Relaxed point defects in MgPo (R-3m)

Each is one defect in a periodic cell, named by the atoms that it adds and removes. Nearby atoms may have rearranged, and its site needn't be the most stable one. Unless it was free, the lattice is the bulk crystal's, which may come from another functional.

Po in place of one Mg atom (Mg47Po49, charge +2), relaxed in r2SCAN+rVV10:
96
Lattice="8.655 -4.997 -10.5241 0 9.994 -10.5241 8.655 4.997 10.5241" pbc="T T T"
Po 8.656 2.517 -17.542
Po 6.489 6.254 -17.543
Po 10.814 6.252 -17.543
Mg 8.646 0.037 -15.805
Mg 6.502 3.771 -15.793
Mg 10.808 3.767 -15.794
Mg 8.651 7.483 -15.793
Po 8.655 5.006 -14.018
Mg 8.648 -0.14 -12.358
Mg 4.162 7.614 -12.362
Mg 13.138 7.613 -12.364
Mg 6.48 3.75 -12.288
Mg 10.827 3.741 -12.296
Mg 8.65 7.513 -12.293
Po 8.655 2.437 -10.552
Po 10.807 -1.246 -10.538
Po 4.331 2.512 -10.517
Po 12.977 2.509 -10.522
Po 6.431 6.287 -10.548
Po 10.87 6.277 -10.548
Po 8.656 9.991 -10.519
Mg 8.651 -2.519 -8.773
Mg 6.461 1.213 -8.772
Mg 10.85 1.219 -8.77
Mg 4.269 4.994 -8.771
Mg 13.031 4.988 -8.776
Mg 2.145 8.766 -8.773
Mg 6.47 8.811 -8.771
Mg 10.849 8.8 -8.78
Mg 15.17 8.77 -8.773
Po 8.66 5.022 -8.709
Po 4.335 0.013 -7.014
Po 8.656 -0.012 -7.018
Po 12.97 0.011 -7.015
Po 2.157 3.771 -7.013
Po 15.145 3.77 -7.018
Po 4.322 7.514 -7.03
Po 12.99 7.51 -7.032
Po 6.478 11.242 -7.015
Po 10.831 11.236 -7.02
Po 6.427 3.71 -6.943
Po 10.882 3.708 -6.937
Po 8.66 7.599 -6.931
Mg 4.337 -2.49 -5.281
Mg 12.961 -2.491 -5.28
Mg 2.174 1.279 -5.307
Mg 15.133 1.278 -5.309
Mg 6.528 1.149 -5.208
Mg 10.781 1.149 -5.204
Mg 4.252 5.09 -5.221
Mg 13.056 5.087 -5.219
Mg 6.371 8.788 -5.203
Mg 10.952 8.779 -5.205
Mg 8.651 5.017 -5.107
Po 4.345 2.526 -3.564
Po 12.967 2.525 -3.563
Po 8.659 9.987 -3.566
Po 6.48 -1.274 -3.472
Po 10.825 -1.273 -3.472
Po 8.651 2.499 -3.487
Po 2.132 6.269 -3.485
Po 6.466 6.273 -3.493
Po 10.84 6.269 -3.496
Po 15.169 6.274 -3.481
Po 4.3 10.042 -3.473
Po 13.012 10.042 -3.47
Mg 2.155 1.264 -1.798
Mg 15.157 1.259 -1.801
Mg 4.325 4.991 -1.753
Mg 6.5 8.767 -1.751
Mg 10.815 8.761 -1.75
Mg 8.652 12.504 -1.801
Mg 6.485 1.269 -1.749
Mg 10.825 1.274 -1.748
Mg 8.649 5.015 -1.709
Mg 12.978 4.993 -1.749
Po 4.317 0.023 -0.016
Po 12.996 0.023 -0.017
Po 6.476 3.75 0.005
Po 15.15 3.748 -0.016
Po 10.827 3.754 0.006
Po 8.654 7.52 -0.009
Po 6.492 11.271 -0.027
Po 10.814 11.268 -0.025
Mg 8.655 2.509 1.742
Mg 6.502 6.255 1.74
Mg 10.806 6.26 1.744
Mg 4.317 2.518 1.764
Mg 12.985 2.519 1.761
Mg 8.651 10.016 1.755
Po 8.656 5.004 3.485
Mg 8.657 2.48 5.21
Po 6.519 3.78 6.938
Po 10.785 3.783 6.939
Po 8.652 7.485 6.95
Po 8.656 5.006 10.49

One Mg vacancy (Mg47Po48, charge -2), relaxed in r2SCAN+rVV10:
95
Lattice="8.655 -4.997 -10.5241 0 9.994 -10.5241 8.655 4.997 10.5241" pbc="T T T"
Po 8.658 5.003 -21.027
Po 8.66 2.496 -17.537
Po 6.491 6.249 -17.538
Po 10.828 6.25 -17.537
Po 8.662 5.005 -14.062
Mg 8.66 0.08 -12.255
Mg 6.531 3.77 -12.253
Mg 4.39 7.466 -12.26
Mg 8.658 7.461 -12.254
Mg 12.923 7.463 -12.254
Mg 10.79 3.774 -12.246
Po 8.658 2.472 -10.569
Po 6.463 6.265 -10.575
Po 10.85 6.266 -10.568
Po 6.484 -1.233 -10.51
Po 2.168 6.236 -10.509
Mg 8.66 -2.47 -8.767
Mg 6.539 1.314 -8.766
Mg 10.781 1.315 -8.766
Mg 4.408 5.007 -8.768
Mg 12.914 5.009 -8.766
Mg 2.193 8.735 -8.768
Mg 6.528 8.671 -8.767
Mg 10.793 8.679 -8.764
Mg 15.129 8.735 -8.767
Po 4.325 0.001 -7.025
Po 8.661 0.007 -7.009
Po 12.993 -0.001 -7.024
Po 2.166 3.744 -7.025
Po 6.483 3.745 -7.008
Po 10.838 3.744 -7.008
Po 15.156 3.745 -7.023
Po 4.337 7.491 -7.009
Po 8.659 7.507 -7.006
Po 12.985 7.492 -7.007
Po 6.497 11.244 -7.028
Po 10.821 11.247 -7.026
Mg 8.662 4.998 -5.455
Mg 4.32 -2.488 -5.257
Mg 8.659 -2.483 -5.261
Mg 2.167 1.255 -5.253
Mg 6.463 1.308 -5.288
Mg 10.857 1.307 -5.287
Mg 4.363 4.946 -5.285
Mg 12.958 4.946 -5.284
Mg 0.008 4.989 -5.255
Mg 2.181 8.743 -5.259
Mg 6.558 8.747 -5.285
Mg 10.761 8.749 -5.285
Mg 15.142 8.744 -5.26
Mg 8.656 12.493 -5.254
Po 6.504 -1.217 -3.546
Po 10.815 -1.22 -3.545
Po 4.31 2.493 -3.47
Po 8.658 2.517 -3.535
Po 13.013 2.491 -3.468
Po 6.505 6.245 -3.531
Po 10.815 6.247 -3.529
Po 15.126 6.25 -3.541
Po 2.196 6.251 -3.539
Po 4.349 9.98 -3.543
Po 8.66 10.025 -3.467
Po 12.968 9.979 -3.545
Mg 6.508 1.249 -1.774
Mg 10.809 1.247 -1.775
Mg 4.336 5.018 -1.773
Mg 8.66 5.001 -1.809
Mg 12.984 5.017 -1.774
Mg 6.485 8.738 -1.773
Mg 10.834 8.74 -1.773
Mg 2.172 1.258 -1.726
Mg 15.147 1.258 -1.725
Mg 8.659 12.492 -1.726
Po 4.345 0.01 0.014
Po 8.658 0.002 -0.017
Po 12.975 0.01 0.014
Po 2.181 3.765 0.015
Po 6.503 3.755 -0.011
Po 10.817 3.754 -0.012
Po 4.337 7.499 -0.012
Po 8.661 7.491 -0.008
Po 12.983 7.5 -0.014
Po 6.495 11.233 0.016
Mg 4.333 2.501 1.746
Mg 12.988 2.502 1.746
Mg 8.661 9.995 1.747
Mg 8.659 2.498 1.756
Mg 6.497 6.249 1.759
Mg 10.825 6.249 1.756
Po 8.66 4.998 3.52
Mg 4.346 2.507 5.267
Mg 6.497 6.249 5.272
Po 6.487 3.749 7.041
Po 10.829 3.749 7.037
Po 8.658 7.511 7.039
